Relaxed structures: Sc2Pd8Te

In Sc2Pd8Te, one Te atom in 4 was replaced by P or Se. All runs used one cell of 44 atoms, in which the atoms and the lattice relaxed.

Sc2Pd8Te (P4/mmm), relaxed in r2SCAN:
{"group": "P4/mmm", "cell": {"a": 4.031, "c": 11.319}, "sites": [["Pd", "2e", 0, 0.5, 0.5], ["Pd", "2h", 0.5, 0.5, 0.3274], ["Pd", "4i", 0, 0.5, 0.156], ["Sc", "2g", 0, 0, 0.3315], ["Te", "1c", 0.5, 0.5, 0]]}

Sc2Pd8Te (P4/mmm), relaxed in PBEsol:
{"group": "P4/mmm", "cell": {"a": 3.997, "c": 11.227}, "sites": [["Pd", "2e", 0, 0.5, 0.5], ["Pd", "2h", 0.5, 0.5, 0.327], ["Pd", "4i", 0, 0.5, 0.1552], ["Sc", "2g", 0, 0, 0.3311], ["Te", "1c", 0.5, 0.5, 0]]}

P substituting for Te in Sc2Pd8Te (P4/mmm), 1 in 4, relaxed in r2SCAN:
{"group": "I4/mmm", "cell": {"a": 8.062, "c": 22.223}, "sites": [["P", "2b", 0, 0, 0.5], ["Pd", "4e", 0, 0, 0.1631], ["Pd", "4e", 0, 0, 0.3379], ["Pd", "8g", 0, 0.5, 0.1617], ["Pd", "16n", 0, 0.2403, 0.4296], ["Pd", "16n", 0, 0.2505, 0.2495], ["Pd", "16n", 0, 0.2511, 0.0772], ["Sc", "16m", 0.2469, 0.2469, 0.336], ["Te", "2a", 0, 0, 0], ["Te", "4c", 0, 0.5, 0]]}

P substituting for Te in Sc2Pd8Te (P4/mmm), 1 in 4, relaxed in PBEsol:
{"group": "I4/mmm", "cell": {"a": 7.997, "c": 22.038}, "sites": [["P", "2b", 0, 0, 0.5], ["Pd", "4e", 0, 0, 0.1629], ["Pd", "4e", 0, 0, 0.3381], ["Pd", "8g", 0, 0.5, 0.1616], ["Pd", "16n", 0, 0.2406, 0.4298], ["Pd", "16n", 0, 0.2505, 0.2495], ["Pd", "16n", 0, 0.2509, 0.0768], ["Sc", "16m", 0.247, 0.247, 0.3361], ["Te", "2a", 0, 0, 0], ["Te", "4c", 0, 0.5, 0]]}

Se substituting for Te in Sc2Pd8Te (P4/mmm), 1 in 4, relaxed in r2SCAN:
{"group": "I4/mmm", "cell": {"a": 8.055, "c": 22.486}, "sites": [["Pd", "4e", 0, 0, 0.1637], ["Pd", "4e", 0, 0, 0.3366], ["Pd", "8g", 0, 0.5, 0.1626], ["Pd", "16n", 0, 0.2465, 0.4241], ["Pd", "16n", 0, 0.25, 0.0775], ["Pd", "16n", 0, 0.2505, 0.2499], ["Sc", "16m", 0.2489, 0.2489, 0.335], ["Se", "2b", 0, 0, 0.5], ["Te", "2a", 0, 0, 0], ["Te", "4c", 0, 0.5, 0]]}

Se substituting for Te in Sc2Pd8Te (P4/mmm), 1 in 4, relaxed in PBEsol:
{"group": "I4/mmm", "cell": {"a": 7.991, "c": 22.277}, "sites": [["Pd", "4e", 0, 0, 0.1635], ["Pd", "4e", 0, 0, 0.3369], ["Pd", "8g", 0, 0.5, 0.1624], ["Pd", "16n", 0, 0.2462, 0.4249], ["Pd", "16n", 0, 0.2501, 0.0771], ["Pd", "16n", 0, 0.2505, 0.2499], ["Sc", "16m", 0.2489, 0.2489, 0.3352], ["Se", "2b", 0, 0, 0.5], ["Te", "2a", 0, 0, 0], ["Te", "4c", 0, 0.5, 0]]}
